Relaxed crystal structures

RbTaF6 (P63/mmc), relaxed in r2SCAN:
{"group": "P6_3/mmc", "cell": {"a": 6.622, "c": 11.088}, "sites": [["Rb", "2c", "1/3", "2/3", 0.25], ["Ta", "2a", 0, 0, 0], ["F", "12k", 0.136, 0.272, 0.0992]]}

RbBiF6 (P63/mmc), relaxed in r2SCAN:
{"group": "P6_3/mmc", "cell": {"a": 6.621, "c": 11.581}, "sites": [["Rb", "2c", "1/3", "2/3", 0.25], ["Bi", "2a", 0, 0, 0], ["F", "12k", 0.1427, 0.2854, 0.1]]}
